Relaxed structures from a DFT study of an O vacancy holding one H in amorphous In-Sn-Zn oxide (In:Sn:Zn = 3:1:2)

They can include metastable forms and reference structures, such as a clean host or a free molecule. Learned potentials proposed many of the starting structures, and made any amorphous part.

A periodic cell (HIn30O84Sn10Zn20, charge +1), relaxed in r2SCAN:
145
Lattice="12.2943 0 0 0 12.2943 0 0 0 12.2943" pbc="T T T"
O 1.657 0.214 0.01
O 6.887 10.867 0.055
O 10.906 1.344 0.189
In 10.982 5.171 0.226
O 0.828 5.05 0.603
In 4.889 6.485 0.681
O 7.965 1.878 0.829
O 9.004 8.461 0.752
Zn 8.92 10.466 0.827
In 3.514 12.265 0.83
O 3.447 2.756 0.904
O 5.687 4.586 0.88
In 5.472 9.558 0.89
O 3.383 10.071 0.865
Zn 1.617 3.298 1.071
In 7.784 3.968 1.068
In 11.128 8.38 1.198
O 11.001 10.457 1.261
Zn 1.471 6.61 1.524
Zn 7.029 0.328 1.62
O 10.125 3.777 1.563
O 0.997 8.576 1.583
O 5.132 0.834 1.797
O 6.069 7.826 1.93
O 3.358 6.729 1.995
O 11.193 6.498 2.098
Zn 8.038 7.643 2.135
In 10.903 1.955 2.223
O 8.242 5.685 2.304
O 8.525 11.499 2.432
In 4.755 3.033 2.485
O 12.057 0.26 2.679
O 0.661 2.847 2.721
In 2.286 9.749 2.797
Zn 9.98 5.144 2.946
O 5.524 10.405 2.927
O 2.7 11.812 2.881
O 6.727 3.568 3.02
In 11.3 10.745 3.368
O 1.346 6.144 3.554
In 1.441 1.04 3.662
O 10.517 8.751 3.656
O 6.723 0.686 3.842
O 3.805 4.473 3.823
In 4.714 12.227 3.75
O 9.689 1.952 3.934
O 3.49 1.835 3.992
Zn 0.766 4.308 4.011
In 7.002 5.55 3.996
Sn 3.322 6.478 4.013
In 11.892 7.189 4.076
O 7.744 7.678 4.091
O 3.467 8.612 4.06
In 5.861 8.728 4.119
O 11.194 5.094 4.438
Sn 8.198 11.786 4.382
O 0.738 10.1 4.459
In 7.578 2.484 4.622
O 5.333 6.585 4.624
O 10.147 11.59 4.909
O 8.331 4.423 5.182
O 7.522 10.209 5.346
O 0.246 1.212 5.433
In 9.069 8.605 5.4
O 5.725 2.923 5.541
Sn 3.726 3.275 5.494
Sn 10.51 1.199 5.649
O 4.211 11.441 5.594
O 1.743 4.007 5.689
Zn 3.516 9.499 5.806
O 8.337 0.981 5.984
O 2.982 6.673 6.016
O 0.352 7.597 5.96
Sn 10.104 4.805 6.108
O 9.693 6.748 6.329
O 5.264 8.822 6.258
Sn 0.378 9.578 6.441
O 10.549 2.958 6.636
O 10.623 9.34 6.589
Zn 1 2.526 6.692
O 2.944 1.841 6.791
In 4.912 6.677 6.836
Zn 1.453 5.797 6.896
O 2.29 10.297 7.039
Zn 6.277 3.954 7.074
O 4.303 4.444 7.13
H 6.653 5.632 7.056
O 7.775 8.284 7.225
Sn 3.347 12.236 7.191
O 11.798 5.278 7.345
In 6.617 10.021 7.378
O 10.352 0.532 7.602
Zn 11.441 7.25 7.623
Zn 10.129 10.82 7.677
O 12.169 11.042 7.847
O 9.143 4.769 8.114
Sn 8.594 6.77 8.13
In 8.405 1.099 8.19
O 6.971 2.67 8.32
O 8.303 11.099 8.321
O 4.997 12.22 8.299
Zn 12.121 0.636 8.446
O 0.455 2.5 8.497
O 0.516 8.457 8.462
Zn 3.183 3.991 8.593
In 11.066 3.752 8.697
O 4.877 7.26 8.788
O 2.076 5.511 8.868
O 2.211 12.275 8.901
O 10.183 7.326 9.201
In 1.308 10.295 9.227
O 5.991 10.039 9.435
In 5.57 1.516 9.635
O 7.476 6.24 9.729
O 9.457 2.474 9.792
O 3.678 2.603 9.809
In 7.924 4.094 9.883
Zn 4.362 10.948 9.928
Zn 6.228 8.005 9.985
O 7.393 0.511 10.117
In 3.329 7.381 10.069
O 3.018 9.578 10.173
Zn 12.089 8.015 10.277
O 0.071 0.64 10.358
O 7.997 8.794 10.399
Sn 7.698 10.765 10.38
Sn 2.19 1.183 10.551
O 11.632 4.334 10.644
In 1.42 5.123 10.849
O 6.332 3.121 10.873
O 4.112 0.3 11.041
Zn 11.867 2.413 11.144
O 1.537 7.339 11.131
O 0.297 9.937 11.092
In 9.024 7.208 11.164
O 3.582 5.503 11.332
O 1.493 2.911 11.357
O 9.419 11.417 11.357
In 8.985 1.217 11.48
In 4.491 3.673 11.619
O 5.026 8.031 11.59
O 8.846 5.062 11.738
O 11.072 7.178 11.732
Zn 1.948 9.208 12.026
In 11.901 11.708 12.083

A periodic cell (HIn30O84Sn10Zn20, charge +1), relaxed in HSE06:
145
Lattice="12.2943 0 0 0 12.2943 0 0 0 12.2943" pbc="T T T"
O 1.669 0.229 0.046
O 6.852 10.845 0.026
O 10.898 1.336 0.187
In 10.992 5.181 0.199
O 0.828 5.059 0.583
In 4.884 6.49 0.694
O 7.944 1.91 0.792
O 5.73 4.625 0.849
O 9.008 8.462 0.76
Zn 8.912 10.473 0.824
In 3.519 12.222 0.844
O 3.478 2.831 0.917
In 5.475 9.556 0.9
O 3.392 10.056 0.881
Zn 1.63 3.311 1.066
In 7.791 3.992 1.065
In 11.123 8.385 1.213
O 11.009 10.457 1.269
O 10.152 3.785 1.535
Zn 1.46 6.605 1.55
Zn 7.017 0.38 1.636
O 1.004 8.584 1.59
O 5.102 0.828 1.817
O 6.067 7.833 1.924
O 3.36 6.699 2.011
O 11.226 6.51 2.099
Zn 8.03 7.629 2.129
In 10.916 1.965 2.216
O 8.253 5.675 2.325
O 8.474 11.505 2.42
In 4.745 3.032 2.513
O 12.057 0.262 2.662
O 0.667 2.845 2.716
In 2.289 9.737 2.813
Zn 10.013 5.146 2.919
O 2.693 11.796 2.895
O 6.712 3.575 3.015
O 5.499 10.386 2.951
In 11.317 10.748 3.374
O 1.35 6.144 3.574
In 1.432 1.034 3.65
O 10.539 8.749 3.658
O 6.713 0.682 3.847
O 3.799 4.461 3.846
In 4.703 12.217 3.763
O 9.691 1.979 3.915
O 3.472 1.827 3.994
Zn 0.763 4.304 4.02
In 7.013 5.551 4.005
Sn 3.325 6.464 4.023
In 11.901 7.19 4.091
O 7.742 7.685 4.092
O 3.449 8.597 4.075
In 5.853 8.707 4.115
O 11.186 5.108 4.444
Sn 8.188 11.785 4.371
O 0.734 10.115 4.473
In 7.566 2.486 4.611
O 5.337 6.579 4.603
O 10.136 11.624 4.859
O 8.315 4.42 5.196
O 0.216 1.22 5.398
In 9.078 8.598 5.392
O 7.555 10.215 5.355
O 5.708 2.904 5.521
Sn 3.713 3.255 5.5
Sn 10.49 1.215 5.629
O 4.213 11.461 5.616
O 1.739 3.985 5.695
Zn 3.536 9.518 5.813
O 8.336 0.988 5.96
O 3.002 6.636 6.018
O 0.36 7.624 5.959
Sn 10.095 4.806 6.102
O 5.282 8.813 6.25
O 9.701 6.746 6.33
Sn 0.374 9.592 6.449
O 10.534 2.966 6.619
O 10.624 9.369 6.556
Zn 0.978 2.497 6.681
O 2.923 1.817 6.781
In 4.917 6.666 6.838
Zn 1.475 5.75 6.909
H 6.617 5.64 7.026
O 2.285 10.314 7.035
Zn 6.256 3.92 7.066
O 4.293 4.404 7.13
O 7.797 8.262 7.221
Sn 3.342 12.235 7.211
O 11.788 5.275 7.333
In 6.652 9.984 7.371
O 10.333 0.537 7.58
Zn 11.463 7.244 7.615
Zn 10.126 10.825 7.67
O 12.169 11.047 7.851
O 9.147 4.775 8.111
Sn 8.624 6.771 8.136
In 8.398 1.093 8.18
O 6.982 2.656 8.312
O 8.297 11.098 8.323
O 4.971 12.25 8.326
Zn 12.086 0.63 8.476
O 0.409 2.487 8.481
O 0.5 8.486 8.456
Zn 3.192 3.955 8.605
In 11.065 3.764 8.688
O 4.86 7.259 8.785
O 2.06 5.452 8.87
O 2.221 12.271 8.926
O 10.196 7.33 9.202
In 1.308 10.302 9.23
O 5.997 10.04 9.405
In 5.578 1.524 9.64
O 7.497 6.239 9.71
O 9.45 2.478 9.799
O 3.69 2.586 9.842
In 7.936 4.098 9.88
Zn 4.365 10.951 9.921
Zn 6.229 7.995 9.981
O 7.388 0.509 10.106
In 3.355 7.396 10.101
O 3.015 9.581 10.171
Zn 12.098 8.033 10.284
O 0.097 0.626 10.381
O 7.995 8.796 10.397
Sn 7.681 10.764 10.376
Sn 2.209 1.167 10.581
O 11.641 4.328 10.634
O 6.326 3.147 10.835
In 1.435 5.117 10.847
O 4.101 0.284 11.071
Zn 11.877 2.404 11.135
O 1.545 7.336 11.105
O 0.31 9.962 11.098
In 9.033 7.226 11.161
O 3.585 5.506 11.329
O 1.502 2.897 11.357
O 9.378 11.42 11.36
In 8.981 1.213 11.474
In 4.517 3.697 11.625
O 5.025 8.02 11.597
O 8.854 5.09 11.737
O 11.067 7.195 11.74
Zn 1.944 9.206 12.029
In 11.931 11.721 12.119

A periodic cell (In30O85Sn10Zn20), relaxed in r2SCAN:
145
Lattice="12.2943 0 0 0 12.2943 0 0 0 12.2943" pbc="T T T"
O 1.62 0.249 0.003
O 10.884 1.349 0.189
O 6.911 10.96 0.182
In 10.929 5.179 0.279
O 0.79 5.048 0.624
In 4.926 6.503 0.685
O 9.001 8.441 0.751
O 3.364 10.106 0.846
In 3.463 12.293 0.832
O 7.972 1.857 0.908
O 3.411 2.795 0.918
O 5.677 4.589 0.876
In 5.447 9.589 0.877
Zn 8.918 10.433 0.859
Zn 1.571 3.288 1.085
In 7.752 3.992 1.174
In 11.104 8.351 1.157
O 11.042 10.42 1.175
Zn 1.51 6.64 1.447
Zn 6.922 0.344 1.546
O 10.069 3.773 1.629
O 0.97 8.569 1.563
O 5.061 0.881 1.802
O 6.074 7.886 1.897
O 3.373 6.73 1.969
O 11.091 6.485 2.082
Zn 8.035 7.62 2.139
In 10.878 1.947 2.225
O 8.163 5.697 2.425
In 4.708 3.096 2.505
O 12.012 0.254 2.681
O 0.638 2.833 2.744
O 8.92 11.23 2.664
In 2.191 9.787 2.782
O 5.507 10.449 2.91
O 2.684 11.826 2.867
Zn 9.905 5.116 3.05
O 6.661 3.592 3.071
In 11.076 10.786 3.294
O 1.34 6.186 3.502
O 6.815 0.622 3.684
In 1.403 1.003 3.681
O 10.499 8.74 3.71
In 4.712 12.263 3.748
O 3.738 4.487 3.844
O 9.649 1.717 3.92
O 3.451 1.837 4.008
Zn 0.814 4.335 3.992
Sn 3.297 6.515 3.992
O 3.395 8.659 4.033
In 11.882 7.199 4.052
O 7.71 7.751 4.109
In 5.825 8.758 4.079
In 7.089 5.636 4.302
O 11.285 5.128 4.426
O 0.636 10.208 4.361
Sn 8.28 11.823 4.448
O 5.279 6.655 4.518
In 7.554 2.462 4.575
O 8.622 4.296 4.912
O 10.197 11.529 5.14
In 9.038 8.639 5.43
O 7.506 10.282 5.392
O 0.3 1.116 5.49
O 5.688 2.804 5.544
Sn 3.693 3.281 5.507
O 4.147 11.482 5.575
Sn 10.553 1.185 5.682
O 1.727 4.042 5.704
Zn 3.491 9.509 5.793
O 0.361 7.68 5.94
O 8.315 1.034 6.02
O 2.969 6.697 6.01
Sn 10.206 4.802 6.092
O 9.609 6.7 6.219
O 5.246 8.86 6.232
Sn 0.31 9.671 6.29
O 10.867 2.983 6.515
Zn 0.897 2.603 6.678
O 6.828 5.696 6.68
O 10.609 9.262 6.678
O 2.906 1.894 6.842
In 4.919 6.702 6.791
Zn 1.402 5.945 6.929
O 2.22 10.297 6.987
Zn 6.239 3.851 7.089
O 4.316 4.449 7.128
Sn 3.288 12.275 7.172
O 7.825 8.365 7.282
O 11.793 5.389 7.379
In 6.608 10.029 7.382
Zn 10.104 10.85 7.639
O 10.345 0.605 7.655
Zn 11.262 7.396 7.657
O 12.133 11.046 7.788
Sn 8.33 6.561 7.907
O 9.148 4.588 8.002
In 8.384 1.098 8.236
O 4.929 12.21 8.295
Zn 12.145 0.655 8.434
O 6.924 2.622 8.374
O 8.307 11.131 8.353
O 0.459 2.55 8.541
Zn 3.142 3.988 8.558
O 0.46 8.355 8.577
In 11.074 3.83 8.714
O 4.857 7.306 8.752
O 2.077 5.54 8.906
O 2.141 12.271 8.877
O 9.907 7.139 9.068
In 1.275 10.235 9.145
O 5.989 10.077 9.452
In 5.52 1.483 9.661
O 7.376 6.123 9.669
O 9.427 2.468 9.848
O 3.637 2.607 9.808
In 7.893 4.049 9.927
Zn 4.317 10.936 9.892
Zn 6.196 8.006 9.967
In 3.322 7.342 10.062
O 2.999 9.551 10.108
O 7.351 0.495 10.17
O 0.033 0.656 10.348
Zn 12.191 7.98 10.367
Sn 7.696 10.767 10.403
Sn 2.146 1.196 10.529
O 7.892 8.792 10.539
O 11.597 4.355 10.679
O 6.305 3.051 10.922
In 1.412 5.1 10.879
O 4.067 0.286 11.029
In 9.007 7.15 11.01
Zn 11.817 2.424 11.131
O 0.338 9.961 11.061
O 3.587 5.494 11.331
O 1.597 7.323 11.254
O 1.453 2.913 11.37
O 9.4 11.414 11.38
In 8.951 1.216 11.521
In 4.478 3.669 11.627
O 4.992 8.05 11.582
O 11.044 7.165 11.665
O 8.805 5.058 11.776
Zn 1.976 9.245 11.998
In 11.893 11.708 12.053

A periodic cell (In30O85Sn10Zn20), relaxed in HSE06:
145
Lattice="12.2943 0 0 0 12.2943 0 0 0 12.2943" pbc="T T T"
O 1.633 0.274 0.032
O 10.883 1.344 0.184
O 6.879 10.961 0.183
In 10.938 5.191 0.251
O 0.791 5.053 0.604
In 4.918 6.513 0.701
O 5.722 4.634 0.836
O 9.008 8.444 0.77
In 3.461 12.245 0.841
O 7.95 1.879 0.863
O 3.442 2.871 0.928
In 5.45 9.589 0.897
O 3.371 10.089 0.861
Zn 8.919 10.434 0.863
Zn 1.586 3.298 1.079
In 7.757 4.01 1.171
In 11.103 8.355 1.159
O 11.063 10.419 1.176
Zn 6.887 0.386 1.519
Zn 1.497 6.627 1.483
O 10.09 3.78 1.601
O 0.978 8.568 1.571
O 5.021 0.866 1.814
O 6.069 7.89 1.9
O 3.374 6.693 1.991
O 11.13 6.494 2.068
Zn 8.026 7.61 2.139
In 10.89 1.955 2.216
In 4.698 3.092 2.531
O 8.171 5.688 2.454
O 12.006 0.255 2.671
O 0.645 2.831 2.737
O 8.934 11.204 2.682
In 2.181 9.772 2.804
O 5.483 10.427 2.938
O 2.67 11.806 2.881
O 6.655 3.564 3.036
Zn 9.937 5.134 3.009
In 11.074 10.786 3.296
O 1.342 6.184 3.53
O 6.815 0.601 3.671
In 1.393 0.998 3.669
O 10.513 8.73 3.719
In 4.702 12.25 3.754
O 9.657 1.741 3.9
O 3.741 4.478 3.868
O 3.442 1.831 4.008
Zn 0.803 4.329 4.004
Sn 3.302 6.498 4.007
O 3.379 8.641 4.046
In 11.89 7.203 4.069
O 7.703 7.759 4.117
In 5.814 8.736 4.082
In 7.108 5.652 4.326
O 11.266 5.142 4.425
O 0.623 10.202 4.372
Sn 8.28 11.816 4.443
In 7.543 2.453 4.548
O 5.286 6.643 4.518
O 8.579 4.282 4.95
O 10.196 11.555 5.119
In 9.044 8.631 5.427
O 7.541 10.287 5.414
O 0.275 1.133 5.457
O 5.681 2.802 5.517
Sn 3.686 3.265 5.513
O 4.146 11.501 5.59
Sn 10.537 1.198 5.663
O 1.728 4.025 5.708
Zn 3.507 9.53 5.795
O 0.366 7.697 5.945
O 8.312 1.034 5.99
O 2.987 6.67 6.014
Sn 10.188 4.797 6.082
O 9.59 6.686 6.211
O 5.258 8.858 6.231
Sn 0.308 9.677 6.3
O 10.846 2.989 6.491
Zn 0.884 2.585 6.671
O 6.817 5.701 6.696
O 10.611 9.274 6.659
O 2.893 1.873 6.827
In 4.92 6.7 6.8
Zn 1.41 5.921 6.936
O 2.215 10.313 6.98
Zn 6.242 3.835 7.069
O 4.317 4.42 7.124
Sn 3.285 12.275 7.187
O 7.84 8.348 7.28
O 11.778 5.391 7.358
In 6.64 10.001 7.381
O 10.324 0.611 7.633
Zn 10.101 10.856 7.626
Zn 11.261 7.401 7.651
O 12.136 11.052 7.786
Sn 8.333 6.549 7.905
O 9.157 4.59 8.005
In 8.376 1.092 8.225
O 4.91 12.234 8.313
O 6.932 2.607 8.359
O 8.307 11.13 8.362
Zn 12.105 0.655 8.459
O 0.408 2.544 8.526
Zn 3.168 3.983 8.574
O 0.435 8.391 8.574
In 11.079 3.859 8.704
O 4.852 7.297 8.758
O 2.069 5.51 8.908
O 2.153 12.271 8.893
O 9.899 7.138 9.056
In 1.275 10.247 9.148
O 5.998 10.08 9.432
In 5.524 1.491 9.659
O 7.393 6.114 9.661
O 3.646 2.597 9.827
O 9.412 2.467 9.857
In 7.902 4.047 9.928
Zn 4.318 10.939 9.882
Zn 6.192 8.006 9.979
In 3.338 7.35 10.079
O 2.999 9.55 10.094
O 7.341 0.49 10.162
O 0.064 0.644 10.365
Zn 12.202 8.006 10.374
Sn 7.682 10.769 10.404
Sn 2.167 1.187 10.548
O 7.885 8.797 10.557
O 11.61 4.354 10.667
O 6.294 3.07 10.883
In 1.428 5.097 10.878
O 4.055 0.276 11.049
In 9.013 7.158 10.991
Zn 11.831 2.418 11.117
O 0.361 9.989 11.069
O 1.603 7.324 11.229
O 3.588 5.496 11.32
O 1.466 2.905 11.363
O 9.36 11.414 11.39
In 8.953 1.21 11.512
In 4.503 3.695 11.633
O 4.987 8.048 11.597
O 11.034 7.185 11.66
O 8.817 5.081 11.775
Zn 1.982 9.234 12
In 11.929 11.722 12.088

A periodic cell (In30O85Sn10Zn20), relaxed in r2SCAN:
145
Lattice="12.2943 0 0 0 12.2943 0 0 0 12.2943" pbc="T T T"
O 1.629 0.234 0.008
O 6.853 10.901 0.055
O 10.864 1.35 0.194
In 10.922 5.197 0.274
O 0.785 5.066 0.626
In 4.904 6.498 0.682
O 8.979 8.453 0.733
In 3.492 0.016 0.828
O 3.36 10.107 0.844
Zn 8.876 10.437 0.825
O 7.936 1.902 0.872
O 3.41 2.762 0.927
O 5.656 4.585 0.883
In 5.44 9.583 0.853
Zn 1.576 3.306 1.085
In 7.744 4.003 1.165
In 11.079 8.379 1.153
O 10.972 10.459 1.243
Zn 1.481 6.662 1.457
Zn 7.006 0.335 1.643
O 10.079 3.787 1.62
O 0.949 8.605 1.578
O 5.113 0.863 1.803
O 6.061 7.881 1.883
O 3.351 6.768 1.962
O 11.084 6.513 2.081
Zn 8.018 7.617 2.117
In 10.872 1.953 2.222
O 8.164 5.702 2.41
O 8.519 11.488 2.431
In 4.723 3.079 2.51
O 12.043 0.261 2.658
O 0.631 2.848 2.738
In 2.25 9.781 2.775
O 5.47 10.439 2.901
O 2.68 11.837 2.859
Zn 9.902 5.12 3.044
O 6.664 3.609 3.082
In 11.26 10.758 3.342
O 1.33 6.202 3.501
In 1.42 1.037 3.672
O 10.5 8.777 3.682
O 6.712 0.686 3.848
O 3.714 4.488 3.829
In 4.692 12.257 3.752
O 9.628 1.744 3.895
O 3.455 1.849 4.008
Zn 0.806 4.35 3.983
Sn 3.293 6.516 3.984
O 3.411 8.653 4.047
In 11.87 7.212 4.051
O 7.716 7.754 4.093
In 5.823 8.755 4.066
In 7.081 5.638 4.286
O 11.28 5.136 4.419
O 0.711 10.147 4.434
Sn 8.236 11.844 4.376
O 5.276 6.652 4.508
In 7.538 2.494 4.622
O 8.621 4.318 4.911
O 10.157 11.54 4.973
O 7.517 10.289 5.348
In 9.043 8.653 5.416
O 0.275 1.108 5.461
Sn 3.679 3.299 5.511
O 5.674 2.872 5.559
O 4.11 11.481 5.577
Sn 10.525 1.177 5.654
O 1.707 4.042 5.702
Zn 3.493 9.521 5.801
O 8.346 1.039 6.015
O 2.96 6.695 6
O 0.33 7.632 5.959
Sn 10.208 4.8 6.089
O 9.629 6.71 6.214
O 5.255 8.863 6.219
Sn 0.347 9.611 6.39
O 10.853 2.971 6.503
O 10.615 9.304 6.644
Zn 0.87 2.59 6.665
O 6.822 5.718 6.679
O 2.882 1.894 6.824
In 4.907 6.712 6.784
Zn 1.402 5.91 6.913
O 2.243 10.28 7.042
Zn 6.219 3.886 7.119
O 4.29 4.467 7.142
Sn 3.277 12.281 7.181
O 7.846 8.378 7.258
O 11.791 5.361 7.382
In 6.62 10.033 7.353
O 10.347 0.575 7.622
Zn 11.259 7.356 7.639
Zn 10.115 10.829 7.688
O 12.138 11.05 7.827
Sn 8.333 6.572 7.895
O 9.144 4.596 7.991
In 8.389 1.096 8.224
O 8.304 11.127 8.339
O 4.922 12.234 8.293
Zn 12.125 0.662 8.445
O 6.929 2.631 8.361
O 0.445 2.547 8.536
O 0.435 8.418 8.534
Zn 3.126 4 8.576
In 11.058 3.818 8.717
O 4.837 7.306 8.746
O 2.055 5.551 8.904
O 2.137 12.29 8.888
O 9.92 7.138 9.058
In 1.27 10.279 9.2
O 5.972 10.066 9.405
O 7.375 6.125 9.65
In 5.518 1.498 9.654
O 9.43 2.465 9.837
O 3.622 2.614 9.813
In 7.891 4.052 9.915
Zn 6.19 8.003 9.946
Zn 4.324 10.945 9.891
O 7.349 0.502 10.139
In 3.317 7.354 10.072
O 2.989 9.572 10.141
Zn 12.165 8 10.336
O 0.026 0.655 10.363
Sn 7.669 10.759 10.383
Sn 2.139 1.202 10.544
O 7.9 8.78 10.469
O 11.587 4.359 10.68
O 6.284 3.078 10.897
In 1.394 5.112 10.876
O 4.067 0.297 11.025
In 8.999 7.153 10.996
Zn 11.802 2.427 11.139
O 0.299 9.963 11.097
O 1.568 7.341 11.225
O 3.56 5.49 11.339
O 1.439 2.918 11.38
O 9.386 11.413 11.361
In 8.925 1.21 11.518
In 4.461 3.665 11.633
O 4.981 8.029 11.563
O 11.035 7.187 11.661
O 8.8 5.071 11.765
Zn 1.957 9.25 12.011
In 11.877 11.722 12.09

A periodic cell (HIn30O84Sn10Zn20, charge -1), relaxed in r2SCAN:
145
Lattice="12.2943 0 0 0 12.2943 0 0 0 12.2943" pbc="T T T"
O 1.601 0.271 0.04
O 10.887 1.363 0.179
O 6.871 11.014 0.204
In 10.896 5.157 0.287
O 0.784 5.067 0.582
In 4.915 6.544 0.704
O 7.906 1.881 0.822
O 5.646 4.62 0.848
O 9.02 8.497 0.799
O 3.389 2.872 0.853
In 5.439 9.615 0.918
O 3.323 10.062 0.875
Zn 8.963 10.454 0.876
In 3.422 12.226 0.885
Zn 1.54 3.301 1.043
In 7.729 4.002 1.054
In 11.095 8.311 1.215
O 11.134 10.392 1.205
Zn 6.849 0.377 1.459
Zn 1.511 6.569 1.519
O 10.032 3.746 1.611
O 0.997 8.503 1.566
O 4.994 0.916 1.817
O 6.065 7.905 1.937
O 3.383 6.716 2.018
Zn 8.044 7.648 2.139
In 10.861 1.932 2.222
O 11.072 6.425 2.155
O 8.128 5.704 2.287
In 4.666 3.098 2.442
O 11.979 0.226 2.697
O 0.588 2.833 2.685
O 9.006 11.148 2.686
In 2.188 9.738 2.834
O 5.474 10.469 2.944
O 2.671 11.778 2.922
O 6.632 3.56 3.01
Zn 9.858 5.047 3.071
In 11.125 10.73 3.357
O 1.367 6.126 3.527
O 6.88 0.61 3.551
In 1.353 0.99 3.651
O 10.506 8.699 3.695
In 4.745 0.058 3.796
O 9.617 1.682 3.9
O 3.293 1.855 3.9
O 3.847 4.488 3.866
Zn 0.762 4.285 3.995
Sn 3.311 6.501 4.046
In 11.873 7.133 4.046
In 6.994 5.54 4.065
O 7.721 7.694 4.12
O 3.412 8.638 4.092
In 5.867 8.775 4.108
Sn 8.296 11.816 4.399
In 7.53 2.457 4.525
O 11.291 5.082 4.476
O 0.664 10.086 4.453
O 5.3 6.672 4.575
O 8.713 4.321 4.7
O 10.183 11.526 5.155
O 7.509 10.268 5.348
O 0.223 1.234 5.439
O 5.478 2.28 5.399
Sn 3.628 3.199 5.436
In 9.064 8.645 5.411
O 4.288 11.52 5.612
Sn 10.505 1.186 5.688
O 1.717 4.008 5.676
H 6.632 4.559 5.732
Zn 3.586 9.59 5.793
O 0.306 7.519 5.93
O 8.263 1.029 5.985
Sn 10.125 4.819 6.095
O 2.993 6.637 6.062
O 9.466 6.69 6.262
O 5.301 8.852 6.277
Sn 0.418 9.515 6.438
O 10.607 2.97 6.604
O 10.668 9.243 6.632
Zn 0.893 2.601 6.697
O 2.85 1.863 6.827
In 4.933 6.652 6.831
Zn 6.152 3.454 6.855
Zn 1.333 6.007 6.97
O 2.333 10.404 6.992
O 4.388 4.331 7.052
Sn 3.34 12.278 7.195
O 11.687 5.365 7.405
O 8.028 8.5 7.4
In 6.662 10.048 7.388
O 10.325 0.562 7.642
Sn 7.759 6.517 7.62
Zn 11.086 7.365 7.567
Zn 10.139 10.802 7.634
O 12.168 11.059 7.803
O 9.009 4.734 8.024
In 8.38 1.082 8.217
O 6.904 2.579 8.323
O 0.716 8.486 8.281
O 4.959 12.251 8.347
Zn 12.124 0.636 8.438
O 8.33 11.156 8.38
O 0.376 2.531 8.512
Zn 3.148 3.952 8.476
In 10.981 3.796 8.704
O 2.05 5.454 8.832
O 4.866 7.28 8.813
O 2.197 0.007 8.924
In 1.321 10.3 9.183
O 10.401 7.622 9.304
O 6.004 10.084 9.456
In 5.533 1.522 9.697
O 7.518 6.314 9.684
O 9.401 2.484 9.78
O 3.647 2.625 9.796
In 7.902 4.15 9.864
Zn 4.353 10.976 9.931
Zn 6.224 8.031 10.029
In 3.309 7.433 10.074
O 7.351 0.522 10.198
Zn 12.051 8.025 10.203
O 3.021 9.616 10.19
O 0.044 0.647 10.356
Sn 7.7 10.796 10.427
Sn 2.171 1.202 10.57
O 11.563 4.341 10.659
O 7.879 8.851 10.678
O 6.285 3.188 10.841
In 1.345 5.158 10.812
In 9.117 7.23 10.898
O 1.468 7.368 11.035
O 0.298 9.949 11.024
O 4.079 0.314 11.095
Zn 11.836 2.425 11.107
O 1.452 2.936 11.325
O 3.521 5.589 11.339
O 9.405 11.447 11.418
In 8.975 1.259 11.491
In 4.435 3.765 11.566
O 4.988 8.091 11.616
O 8.799 5.01 11.704
O 11.047 7.102 11.793
Zn 1.878 9.203 12.028
In 11.873 11.694 12.048
